Relaxed surfaces of ScAlW3O12 (P213)

Miller indices refer to the conventional cell with roughly a = 10.7 Å. A slab's termination, or an adsorbate's site, needn't be the most stable one. Unless it was free, the lattice is the bulk crystal's, which may come from another functional.

A (110) slab (8 Al, 96 O, 8 Sc and 24 W atoms), relaxed in r2SCAN with the first 86 atoms held:
136
Lattice="10.6512 0 0 0 15.0631 0 0 0 32.9465" pbc="T T F"
O 4.5 5.874 11.915
O 6.151 13.377 11.944
O 5.19 1.038 12.137
O 10.631 2.677 12.091
W 6.769 9.073 12.233
O 2.794 2.081 12.339
Sc 8.875 3.766 12.347
W 10.529 11.731 12.311
O 8.876 12.311 12.534
O 7.1 4.833 12.587
O 2.961 8.1 13.003
O 6.517 10.643 13
O 7.951 2.097 13.188
W 5.448 5.056 13.167
O 4.747 3.462 13.483
O 7.095 7.84 13.484
Al 4.13 1.691 13.601
Sc 7.102 12.551 13.601
O 0.579 11.415 13.905
O 3.556 14.945 13.91
O 7.69 14.465 14.17
O 9.46 4.367 14.256
W 7.383 1.107 14.536
O 5.461 6.067 14.639
W 3.268 8.466 14.709
O 5.346 12.808 14.69
O 5.627 1.347 14.757
O 5.024 8.687 14.948
O 2.961 2.199 14.982
W 3.882 13.695 15.143
O 2.364 9.917 15.168
Al 6.521 7.532 15.292
O 8.026 11.71 15.27
O 2.531 12.56 15.286
O 7.857 6.269 15.682
O 2.7 7.119 15.698
Al 1.195 11.297 15.676
W 9.207 5.134 15.826
O 7.69 8.912 15.801
O 8.287 1.566 15.987
O 10.35 10.142 16.02
O 0.302 2.419 16.211
O 0.021 6.021 16.279
W 8.594 10.363 16.26
O 0.135 12.762 16.329
W 2.058 2.658 16.432
O 4.135 14.462 16.712
O 2.364 4.364 16.798
O 8.882 3.883 17.058
O 5.905 7.414 17.063
Al 9.456 2.075 17.367
Sc 1.776 6.277 17.367
O 10.072 0.304 17.485
O 1.77 10.988 17.485
O 2.625 1.669 17.78
W 0.122 13.773 17.801
O 1.191 8.186 17.968
O 8.287 10.728 17.965
O 3.551 6.517 18.434
O 1.775 13.996 18.381
Sc 3.55 0 18.621
O 8.12 1.684 18.629
W 5.203 7.098 18.657
W 1.444 9.756 18.736
O 10.516 2.728 18.832
O 5.305 1.088 18.878
O 0.825 5.452 19.024
O 9.826 12.955 19.053
O 4.5 13.406 19.446
O 6.151 5.845 19.476
O 10.631 10.209 19.622
O 5.19 8.569 19.668
W 6.769 1.541 19.764
W 10.529 4.2 19.843
O 2.794 9.613 19.87
Sc 8.875 11.297 19.879
O 8.876 4.78 20.065
O 7.1 12.365 20.119
O 2.961 0.569 20.535
O 6.517 3.111 20.531
O 7.951 9.629 20.72
W 5.448 12.587 20.699
O 7.095 0.309 21.015
O 4.747 10.993 21.015
Sc 7.102 5.02 21.133
Al 4.13 9.222 21.133
O 2.213 9.913 7.299
O 0.34 5.557 8.355
O 10.513 9.7 8.893
W 1.634 10.201 8.869
O 1.785 11.996 9.172
O 6.352 0.085 9.741
W 0.41 5.752 10.041
O 2.589 9.174 10.001
Sc 1.877 13.846 10.068
O 1.279 0.742 10.223
O 1.57 3.725 10.195
O 10.224 7.362 10.342
Al 9.776 9.015 10.354
O 3.733 14.099 10.425
O 2.056 6.317 10.595
O 9.767 4.776 10.889
O 8.132 9.152 11.018
W 5.358 14.694 11.059
W 1.444 2.281 11.2
Sc 3.448 7.577 11.174
O 5.31 8.611 11.346
O 10.612 10.16 11.434
O 0.813 13.045 11.539
O 0.653 3.776 21.363
O 9.472 12.028 21.617
O 7.588 6.897 21.66
O 3.272 7.719 21.73
O 10.19 14.84 21.908
O 5.052 5.384 21.963
W 7.29 8.635 22.06
O 5.503 13.587 22.148
W 3.296 0.768 22.307
O 5.507 8.928 22.286
O 5.063 0.948 22.725
W 3.686 6.222 22.737
W 9.512 13.472 22.75
Al 6.676 0.065 22.765
O 7.977 4.225 22.782
O 2.418 2.234 22.935
Al 1.309 3.572 23.014
O 2.275 5.058 23.055
O 2.706 14.454 23.095
O 7.81 13.911 23.325
O 7.714 1.472 23.424
O 8.107 9.026 23.501
O 10.462 3.128 23.819
W 8.607 2.975 23.888
O 10.508 13.12 24.104
O 4.23 6.748 24.251
O 8.116 3.397 25.455

A (201) slab (12 Al, 144 O, 12 Sc and 36 W atoms), relaxed in r2SCAN with the first 110 atoms held:
204
Lattice="10.6512 0 0 0 23.8168 0 0 0 31.1532" pbc="T T F"
O 2.7 12.18 11.742
W 10.529 1.195 11.834
O 8.876 1.815 11.862
O 5.305 21.754 11.902
O 7.857 11.369 11.996
Sc 3.55 20.641 12.003
O 1.775 19.552 12.113
O 1.77 16.416 12.213
O 3.556 4.749 12.334
W 7.383 6.109 12.54
W 9.207 10.338 12.491
O 2.961 7.286 12.618
O 0.021 11.322 12.64
W 6.769 22.465 12.6
O 7.69 4.376 12.733
O 5.627 6.407 12.674
O 6.517 0.38 12.831
Sc 7.102 2.381 12.798
O 8.287 16.321 12.751
O 5.905 12.891 12.944
O 9.826 18.777 13.08
O 4.5 19.33 13.31
O 0.579 1.399 13.446
Sc 1.776 11.909 13.591
O 1.191 13.91 13.558
O 2.961 21.786 13.639
O 5.346 2.968 13.75
O 0.302 7.884 13.715
O 2.364 9.914 13.657
O 8.287 7.004 13.772
W 2.058 8.181 13.849
W 1.444 15.642 13.79
W 3.882 3.952 13.899
O 8.882 9.541 14.055
O 7.095 21.691 14.176
O 7.1 18.554 14.277
O 2.531 2.921 14.394
Sc 8.875 17.466 14.387
O 3.551 12.475 14.528
O 10.631 16.352 14.488
O 8.026 2.11 14.647
W 5.203 13.095 14.556
W 5.448 18.949 14.757
Al 9.456 7.923 14.92
O 2.794 15.865 14.912
O 5.19 14.812 15.05
O 2.364 0.377 15.117
O 4.135 5.177 15.146
W 3.268 22.672 15.141
Al 1.195 1.847 15.164
O 0.135 3.443 15.32
O 5.024 22.957 15.298
O 2.625 7.668 15.44
O 0.825 11.651 15.425
O 10.072 6.28 15.592
O 4.747 17.537 15.561
O 6.151 12.166 15.729
O 7.951 16.149 15.713
O 5.461 20.374 15.834
O 10.35 0.859 15.855
W 8.594 1.145 16.012
O 9.46 18.64 16.007
Al 6.521 21.97 15.99
O 7.69 23.44 16.036
O 10.516 9.005 16.103
O 8.12 7.951 16.241
Al 4.13 15.894 16.233
W 0.122 4.868 16.396
O 2.7 21.707 16.506
W 10.529 10.721 16.597
O 8.876 11.342 16.625
O 5.305 7.464 16.665
Sc 3.55 6.351 16.766
O 7.857 20.896 16.759
O 1.775 5.262 16.876
O 1.77 2.126 16.977
O 3.556 14.276 17.098
W 7.383 15.636 17.304
W 9.207 19.864 17.254
W 6.769 8.175 17.363
O 5.627 15.933 17.438
O 2.961 16.813 17.381
O 0.021 20.849 17.403
O 8.287 2.031 17.515
O 7.69 13.903 17.496
O 6.517 9.906 17.595
Sc 7.102 11.907 17.562
O 5.905 22.418 17.707
O 9.826 4.487 17.843
O 4.5 5.04 18.073
O 0.579 10.926 18.209
O 1.191 23.437 18.322
O 2.961 7.496 18.402
O 2.364 19.441 18.42
Sc 1.776 21.436 18.355
O 5.346 12.495 18.513
O 8.287 16.531 18.535
O 0.302 17.41 18.479
W 1.444 1.352 18.553
W 2.058 17.707 18.613
W 3.882 13.479 18.662
O 8.882 19.067 18.819
O 7.095 7.401 18.94
O 7.1 4.264 19.04
Sc 8.875 3.176 19.15
O 2.531 12.448 19.157
O 10.631 2.062 19.251
O 3.551 22.001 19.291
W 5.203 22.622 19.319
O 8.026 11.637 19.411
O 2.233 6.652 7.437
O 2.113 21.585 7.658
O 6.442 3.742 8.343
O 4.717 9.54 8.313
O 2.016 0.522 8.483
O 5.046 17.657 8.485
O 1.261 4.242 8.574
W 1.522 6.031 8.848
O 2.919 12.099 8.933
W 1.611 22.602 8.921
Sc 2.004 2.436 8.99
O 10.586 6.901 9.123
O 10.41 22.513 9.074
O 7.287 8.699 9.164
O 3.845 2.896 9.306
O 2.402 17.097 9.578
W 5.437 3.689 9.721
W 5.642 9.305 9.714
Sc 8.953 7.858 9.781
W 4.099 17.746 9.913
O 7.95 16.48 9.953
O 2.666 6.266 10.199
O 2.183 14.559 10.181
O 5.189 5.365 10.298
W 3.221 13.087 10.291
O 2.387 22.073 10.426
O 5.885 10.896 10.547
O 5.011 13.359 10.456
Al 1.264 16.083 10.487
O 4.044 19.508 10.509
O 0.866 2.041 10.62
O 0.137 17.675 10.582
Al 9.629 22.08 10.569
O 4.83 8.046 10.725
O 10.004 20.423 10.76
O 8.033 6.544 10.934
O 10.305 15.221 10.85
O 6.248 2.7 10.972
O 7.667 13.839 11.036
O 4.836 16.771 11.14
O 9.491 9.119 11.194
Al 6.43 12.55 11.245
W 8.526 15.452 11.172
O 8.05 22.267 11.33
Al 4.108 6.44 11.408
W 0.148 19.07 11.637
O 10.493 23.244 11.602
W 5.474 4.747 19.516
O 5.167 0.573 19.551
Al 9.434 17.377 19.745
O 2.724 1.55 19.824
Al 1.104 11.267 19.908
O 10.162 7.046 20.014
W 3.2 8.365 19.981
O 4.165 14.698 19.959
O 2.341 9.977 20.117
O 2.708 17.272 20.219
O 0.922 21.117 20.181
O 4.98 8.596 20.303
O 4.678 3.394 20.393
O 10.156 15.77 20.428
O 6.192 21.776 20.533
Al 4.304 1.737 20.584
O 9.37 4.308 20.644
O 5.462 6.142 20.571
O 0.559 12.921 20.606
O 7.713 1.743 20.727
Al 6.59 7.734 20.666
O 10.336 10.458 20.698
W 8.546 10.73 20.862
O 10.515 18.452 20.855
O 7.508 9.258 20.973
O 7.992 17.551 20.955
W 9.425 6.071 21.24
O 2.625 7.336 21.2
W 0.317 14.512 21.439
Sc 3.627 15.959 21.372
W 0.111 20.128 21.432
O 7.728 6.72 21.575
O 9.171 20.921 21.847
O 1.961 15.118 21.989
O 5.261 16.916 22.03
O 5.084 1.304 22.079
W 6.937 1.215 22.232
O 8.244 11.718 22.221
Sc 7.329 21.381 22.163
W 6.848 17.786 22.305
O 6.587 19.575 22.579
O 10.371 6.16 22.668
O 7.341 23.295 22.67
O 10.043 14.277 22.84
O 1.116 20.074 22.81
O 7.438 2.232 23.496
O 7.559 17.165 23.716

A (201) slab (20 Al, 240 O, 20 Sc and 60 W atoms), relaxed in r2SCAN with the first 110 atoms held:
340
Lattice="10.6512 0 0 0 23.8168 0 0 0 40.6799" pbc="T T F"
O 2.7 21.707 16.506
W 10.529 10.721 16.597
O 8.876 11.342 16.625
O 5.305 7.464 16.665
Sc 3.55 6.351 16.766
O 7.857 20.896 16.759
O 1.775 5.262 16.876
O 1.77 2.126 16.977
O 3.556 14.276 17.098
W 7.383 15.636 17.304
W 9.207 19.864 17.254
W 6.769 8.175 17.363
O 5.627 15.933 17.438
O 2.961 16.813 17.381
O 0.021 20.849 17.403
O 8.287 2.031 17.515
O 7.69 13.903 17.496
O 6.517 9.906 17.595
Sc 7.102 11.907 17.562
O 5.905 22.418 17.707
O 9.826 4.487 17.843
O 4.5 5.04 18.073
O 0.579 10.926 18.209
O 1.191 23.437 18.322
O 2.961 7.496 18.402
O 2.364 19.441 18.42
Sc 1.776 21.436 18.355
O 5.346 12.495 18.513
O 8.287 16.531 18.535
O 0.302 17.41 18.479
W 1.444 1.352 18.553
W 2.058 17.707 18.613
W 3.882 13.479 18.662
O 8.882 19.067 18.819
O 7.095 7.401 18.94
O 7.1 4.264 19.04
Sc 8.875 3.176 19.15
O 2.531 12.448 19.157
O 10.631 2.062 19.251
O 3.551 22.001 19.291
W 5.203 22.622 19.319
O 8.026 11.637 19.411
W 5.448 4.659 19.52
O 2.794 1.575 19.675
Al 9.456 17.45 19.684
O 5.19 0.522 19.813
W 3.268 8.382 19.904
O 2.364 9.903 19.881
Al 1.195 11.374 19.927
O 4.135 14.703 19.909
O 5.024 8.667 20.061
O 0.135 12.97 20.083
O 2.625 17.194 20.204
O 0.825 21.177 20.188
O 4.747 3.247 20.324
O 10.072 15.807 20.356
O 7.951 1.859 20.476
O 6.151 21.693 20.492
O 5.461 6.084 20.597
O 10.35 10.386 20.618
O 9.46 4.35 20.771
Al 6.521 7.68 20.753
O 7.69 9.15 20.799
W 8.594 10.672 20.776
O 10.516 18.532 20.867
Al 4.13 1.604 20.996
O 8.12 17.478 21.005
W 0.122 14.395 21.16
O 2.7 7.417 21.269
O 5.305 16.991 21.429
W 10.529 20.248 21.361
O 8.876 20.869 21.388
O 7.857 6.606 21.523
Sc 3.55 15.878 21.53
O 1.775 14.789 21.64
O 1.77 11.653 21.74
O 3.556 23.803 21.861
W 9.207 5.574 22.017
W 7.383 1.346 22.067
O 2.961 2.523 22.145
W 6.769 17.701 22.127
O 5.627 1.643 22.201
O 0.021 6.559 22.167
O 8.287 11.558 22.278
Sc 7.102 21.434 22.325
O 7.69 23.429 22.26
O 6.517 19.433 22.358
O 5.905 8.128 22.47
O 9.826 14.014 22.607
O 4.5 14.566 22.837
O 0.579 20.452 22.973
Sc 1.776 7.146 23.118
O 1.191 9.147 23.085
O 0.302 3.12 23.242
O 2.364 5.151 23.184
O 2.961 17.022 23.165
O 8.287 2.24 23.298
W 1.444 10.879 23.317
O 5.346 22.021 23.276
W 2.058 3.417 23.376
W 3.882 23.006 23.426
O 8.882 4.777 23.582
O 7.095 16.928 23.703
O 7.1 13.791 23.804
Sc 8.875 12.703 23.914
O 2.531 21.975 23.92
O 10.631 11.589 24.014
O 3.551 7.711 24.055
W 5.203 8.332 24.083
O 8.026 21.164 24.174
O 2.224 6.601 7.455
O 1.982 21.606 7.621
O 6.429 3.795 8.314
O 4.82 9.66 8.283
O 1.977 0.517 8.507
O 1.272 4.202 8.645
O 5.127 17.413 8.61
W 1.506 6.003 8.872
W 1.558 22.604 8.927
O 2.837 12.205 8.99
Sc 2.042 2.42 9.089
O 10.569 6.873 9.132
O 7.29 8.562 9.16
O 10.384 22.507 9.187
O 3.894 2.875 9.377
W 5.456 3.767 9.716
W 5.698 9.304 9.689
O 2.459 17.071 9.719
Sc 8.938 7.761 9.863
O 7.949 16.455 9.991
W 4.171 17.69 10.004
O 5.142 5.455 10.214
O 2.626 6.284 10.228
W 3.269 13.066 10.398
O 4.134 19.513 10.393
O 2.385 22.024 10.395
O 5.066 13.27 10.463
O 2.334 14.595 10.481
O 6.044 10.841 10.587
O 10.385 15.134 10.586
Al 1.294 16.082 10.598
O 0.128 17.677 10.586
O 0.982 2.002 10.747
O 4.773 8.1 10.655
Al 9.596 22.105 10.692
O 7.729 13.753 10.935
O 6.344 2.918 11.013
O 8.128 6.36 11.009
O 9.992 20.455 10.983
W 8.639 15.331 11.056
O 9.361 9.12 11.233
O 7.921 22.235 11.173
Al 6.491 12.503 11.292
O 4.864 16.844 11.348
Al 4.109 6.498 11.377
W 0.163 19.025 11.708
O 2.783 12.08 11.826
Sc 3.495 20.676 11.777
O 10.338 23.333 11.75
O 8.96 2.056 11.854
O 5.143 21.996 11.888
W 10.531 1.293 11.96
O 1.804 19.509 12.105
O 7.91 11.464 12.162
O 3.61 4.805 12.339
O 1.538 16.426 12.396
W 9.222 10.363 12.537
W 6.7 22.525 12.49
W 7.396 6.131 12.631
O 5.666 6.516 12.597
O 2.999 7.38 12.585
O 0.069 11.279 12.614
O 6.624 0.449 12.74
O 8.595 16.053 12.713
Sc 7.093 2.467 12.856
O 5.869 12.879 12.959
O 7.639 4.452 13.103
O 9.963 18.621 13.197
O 4.502 19.48 13.254
O 0.555 1.556 13.538
Sc 1.82 11.932 13.577
O 1.065 13.871 13.639
O 2.878 21.815 13.605
O 0.303 7.92 13.686
O 5.31 2.921 13.753
O 8.272 7.147 13.77
O 2.391 9.928 13.768
W 3.893 3.983 13.896
W 2.068 8.201 13.85
W 1.343 15.585 13.963
O 7.092 21.738 14.029
O 8.929 9.603 14.118
O 7.083 18.464 14.115
Sc 8.829 17.326 14.324
O 2.517 2.99 14.408
O 8.077 2.072 14.642
O 3.533 12.524 14.601
W 5.193 13.113 14.585
W 5.449 18.926 14.634
O 10.605 16.279 14.798
Al 9.492 7.962 14.958
O 2.783 15.775 14.964
O 2.376 0.396 15.096
O 4.2 5.192 15.144
O 5.222 14.822 15.075
W 3.244 22.655 15.108
Al 1.232 1.876 15.235
O 5.019 22.892 15.237
O 0.128 3.448 15.352
O 2.611 7.61 15.421
O 0.816 11.641 15.425
O 4.706 17.539 15.466
O 10.067 6.286 15.564
O 6.142 12.164 15.739
O 7.902 16.116 15.694
O 5.557 20.32 15.754
O 10.363 0.841 15.88
W 8.605 1.116 16.029
O 9.381 18.638 16.001
Al 6.512 21.937 15.974
O 7.685 23.417 16.01
O 10.549 8.99 16.127
Al 4.141 15.913 16.227
O 8.132 7.958 16.254
W 0.117 4.886 16.401
W 5.442 14.167 24.279
O 2.807 11.096 24.426
Al 9.466 3.14 24.452
O 5.224 10.063 24.553
O 4.055 0.416 24.679
W 3.279 17.938 24.651
O 2.36 19.453 24.67
Al 1.187 20.933 24.705
O 5.037 18.212 24.8
O 0.816 6.889 24.941
O 0.231 22.55 24.925
O 2.576 2.938 24.986
O 4.741 12.767 25.116
O 10.031 1.515 25.214
O 6.142 7.412 25.255
O 7.937 11.443 25.259
O 5.453 15.605 25.328
Al 6.558 17.178 25.445
O 10.345 19.978 25.443
O 9.526 13.862 25.536
O 10.548 4.232 25.605
O 7.701 18.657 25.584
W 8.569 20.216 25.572
O 8.108 3.279 25.716
Al 4.167 11.091 25.722
O 5.28 2.775 25.882
W 0.124 0.127 26.046
O 2.751 16.982 26.038
W 10.518 5.94 26.095
O 8.858 6.529 26.079
O 7.843 16.063 26.272
Sc 3.504 1.728 26.356
O 1.757 0.589 26.565
O 3.603 9.45 26.562
W 6.668 3.468 26.717
O 1.767 21.132 26.65
W 7.393 10.853 26.83
W 9.219 15.07 26.784
O 7.717 9.126 26.912
O 2.947 11.907 26.91
O 10.636 16.132 26.927
O 6.391 5.183 27.041
O 5.629 11.133 26.994
Sc 7.145 7.121 27.103
O 5.881 17.497 27.142
O 8.204 21.055 27.075
O 9.827 23.39 27.426
O 4.637 0.432 27.483
O 2.313 14.601 27.577
O 0.543 6.175 27.721
Sc 1.767 16.587 27.824
O 1.299 18.605 27.94
O 3.269 3.001 27.967
W 2.071 12.922 28.048
O 5.394 7.775 28.066
W 3.897 8.69 28.143
O 8.325 11.673 28.095
O 0.34 12.538 28.082
W 1.374 20.346 28.19
O 6.864 2.628 28.283
O 8.936 14.249 28.341
O 2.585 7.59 28.518
O 7.13 23.361 28.575
W 5.205 17.761 28.72
O 3.634 16.997 28.826
O 10.469 20.875 28.792
O 8.108 6.973 28.854
O 5.013 19.537 28.93
Sc 8.82 22.194 28.903
W 5.488 0.028 28.972
O 10.19 2.209 29.332
Al 9.435 12.555 29.303
Al 1.165 6.55 29.388
O 4.035 9.934 29.447
O 2.596 20.635 29.507
W 3.314 3.723 29.624
O 2.403 5.301 29.745
O 2.802 12.693 29.671
O 1.019 16.135 29.667
O 4.666 22.416 29.697
O 6.307 17.051 29.933
O 10.098 10.953 30.025
Al 4.27 20.765 29.988
O 5.453 1.377 30.094
Al 6.619 2.972 30.082
O 5.059 3.92 30.093
O 0.718 8.213 30.093
O 7.659 4.458 30.199
O 10.392 5.783 30.217
W 8.595 5.987 30.282
O 7.711 20.847 30.285
O 9.46 23.358 30.287
O 7.952 12.77 30.452
O 10.467 13.599 30.466
W 9.497 1.364 30.675
O 2.623 2.598 30.689
Sc 3.612 11.292 30.817
O 7.785 1.982 30.961
W 0.372 9.75 30.991
W 0.13 15.286 30.964
O 9.22 16.179 31.302
O 1.965 10.491 31.52
O 5.244 12.18 31.548
O 5.059 20.364 31.493
Sc 7.367 16.634 31.591
O 8.163 6.849 31.689
W 6.831 13.051 31.808
W 6.884 20.266 31.753
O 6.597 14.851 32.035
O 10.453 1.641 32.07
O 7.303 18.536 32.173
O 10.145 9.393 32.397
O 1.103 15.259 32.365
O 7.307 21.264 33.059
O 7.55 12.452 33.225

A (210) slab (12 Al, 144 O, 12 Sc and 36 W atoms), relaxed in r2SCAN with the first 122 atoms held:
204
Lattice="10.6512 0 0 0 23.8168 0 0 0 31.8311" pbc="T T F"
O 8.026 1.055 11.675
Al 4.13 6.367 11.687
O 7.1 9.669 11.718
O 5.305 13.654 11.739
O 8.12 14.298 11.692
Al 1.195 0.535 11.93
Sc 1.776 19.055 11.946
O 10.35 23.146 11.891
O 2.531 1.856 11.959
O 5.905 20.229 12.017
O 4.747 8.085 12.135
W 3.882 2.978 12.182
O 10.516 15.224 12.213
W 8.594 23.28 12.188
W 5.448 9.697 12.339
W 7.383 5.518 12.389
O 5.627 5.676 12.674
W 6.769 13.803 12.723
O 0.135 1.718 13.012
O 3.551 18.945 13.035
O 2.961 12.637 13.146
O 1.191 20.675 13.121
O 2.961 6.413 13.157
O 9.46 8.699 13.154
O 0.825 17.748 13.258
W 5.203 19.425 13.429
O 7.095 12.239 13.52
O 1.77 23.487 13.548
W 10.529 16.301 13.638
O 6.151 17.978 13.81
O 4.135 3.209 13.914
O 8.287 5.495 13.911
O 6.517 15.05 13.947
O 8.287 23.088 13.921
O 8.876 16.781 14.033
O 5.461 10.191 14.055
W 1.444 21.922 14.345
O 0.302 6.233 14.393
W 0.122 2.212 14.729
W 2.058 6.39 14.679
O 10.072 3.824 14.933
W 9.207 8.931 14.886
W 3.268 12.445 14.88
O 5.19 20.501 14.854
O 7.857 10.053 15.109
Al 6.521 11.374 15.138
O 0.579 15.497 15.051
Sc 7.102 16.671 15.121
O 5.024 12.579 15.177
O 1.775 2.239 15.349
O 10.631 22.071 15.329
Al 9.456 5.541 15.381
O 2.7 10.854 15.393
O 2.794 21.427 15.376
O 2.625 5.025 15.644
O 2.364 7.892 15.565
O 0.021 9.629 15.596
O 9.826 1.039 15.658
O 8.882 7.354 15.66
O 2.364 13.676 15.774
Sc 3.55 3.176 15.915
Sc 8.875 23.023 15.917
O 7.69 12.522 16.057
O 4.5 1.343 16.173
O 5.346 16.57 16.235
O 3.556 18.844 16.171
O 7.951 21.173 16.187
O 7.69 18.306 16.266
O 8.026 15.345 16.438
O 7.1 0.142 16.482
O 5.305 4.127 16.502
O 8.12 4.771 16.455
Al 4.13 20.657 16.45
Sc 1.776 9.528 16.71
O 10.35 13.62 16.654
Al 1.195 14.825 16.693
O 2.531 16.146 16.722
O 5.905 10.702 16.781
W 3.882 17.268 16.945
O 4.747 22.375 16.898
O 10.516 5.697 16.977
W 8.594 13.754 16.951
W 5.448 0.17 17.103
W 7.383 19.808 17.152
O 5.627 19.966 17.438
W 6.769 4.277 17.486
O 3.551 9.418 17.798
O 0.135 16.008 17.776
O 2.961 3.11 17.91
O 1.191 11.148 17.884
O 2.961 20.703 17.921
O 9.46 22.989 17.917
O 0.825 8.221 18.021
W 5.203 9.898 18.193
O 7.095 2.712 18.283
O 1.77 13.96 18.311
W 10.529 6.774 18.402
O 6.151 8.451 18.573
O 6.517 5.523 18.711
O 8.287 13.561 18.685
O 4.135 17.499 18.677
O 8.287 19.785 18.674
O 5.461 0.664 18.819
O 8.876 7.254 18.796
W 1.444 12.395 19.108
O 0.302 20.523 19.157
W 2.058 20.68 19.442
W 0.122 16.502 19.492
W 3.268 2.918 19.643
O 5.19 10.975 19.618
W 9.207 23.221 19.649
O 10.072 18.114 19.696
O 0.579 5.97 19.814
O 7.857 0.526 19.873
Al 6.521 1.847 19.901
O 5.024 3.052 19.94
Sc 7.102 7.144 19.885
O 2.794 11.9 20.14
O 10.631 12.544 20.093
O 1.775 16.529 20.113
Al 9.456 19.831 20.144
O 2.7 1.327 20.156
O 10.542 0.806 7.534
O 1.308 7.109 8.126
O 0.227 11.656 8.095
O 2.729 16.322 8.256
O 9.66 18.357 8.389
O 2.75 22.113 8.449
W 9.874 0.97 9.096
O 8.528 2.286 9.124
O 1.898 9.457 9.478
O 9.013 23.327 9.531
O 0.334 15.604 9.633
W 1.604 7.765 9.676
W 0.077 11.817 9.778
W 2.092 15.972 9.796
W 9.085 18.4 9.982
O 7.62 19.561 9.999
O 5.187 21.75 9.961
W 3.311 21.91 10.038
O 9.801 13.339 10.063
O 0.522 1.213 10.345
O 3.125 6.943 10.38
Sc 7.21 2.383 10.499
O 9.741 10.433 10.462
O 2.977 14.537 10.474
O 8.737 16.667 10.477
Al 6.604 20.882 10.545
O 0.018 7.676 10.644
O 1.692 12.043 10.552
O 2.675 20.357 10.64
Al 9.575 15.033 10.666
O 2.311 17.405 10.865
O 10.425 18.997 10.989
O 2.539 23.186 11.051
Sc 9.089 8.719 11.183
Sc 3.453 12.734 11.194
O 5.32 2.272 11.373
O 7.691 4.05 11.43
O 3.662 4.562 11.394
O 7.878 6.893 11.415
O 4.516 10.898 11.413
O 7.66 21.991 11.412
O 2.334 4.208 20.419
O 9.842 15.3 20.418
O 2.552 19.306 20.416
O 8.987 21.637 20.437
O 2.366 22.149 20.401
O 10.645 0.11 20.458
Sc 8.778 13.464 20.637
Sc 3.763 17.48 20.648
O 7.865 3.013 20.78
O 5.1 7.202 20.842
O 7.637 8.794 20.966
O 8.001 5.841 21.191
Al 4.249 11.166 21.165
O 5.343 18.522 21.187
Sc 1.884 -0.002 21.332
Al 1.278 5.317 21.286
O 7.017 14.155 21.279
O 3.411 9.531 21.354
O 8.302 11.661 21.357
O 4.415 15.765 21.37
O 5.848 1.169 21.486
O 8.451 19.256 21.451
W 8.637 4.289 21.793
O 2.294 6.638 21.832
W 3.759 7.798 21.85
O 4.475 12.86 21.768
O 10.512 4.448 21.871
W 7.417 10.227 22.035
W 5.402 14.381 22.053
O 5.659 10.594 22.198
W 6.93 18.433 22.155
O 3.687 2.872 22.3
O 7.224 16.742 22.353
O 3.202 0.095 22.708
W 4.549 1.412 22.735
O 8.076 4.086 23.382
O 4.335 7.841 23.442
O 8.054 9.876 23.575
O 5.553 14.542 23.736
O 6.633 19.089 23.705
O 5.217 1.576 24.297
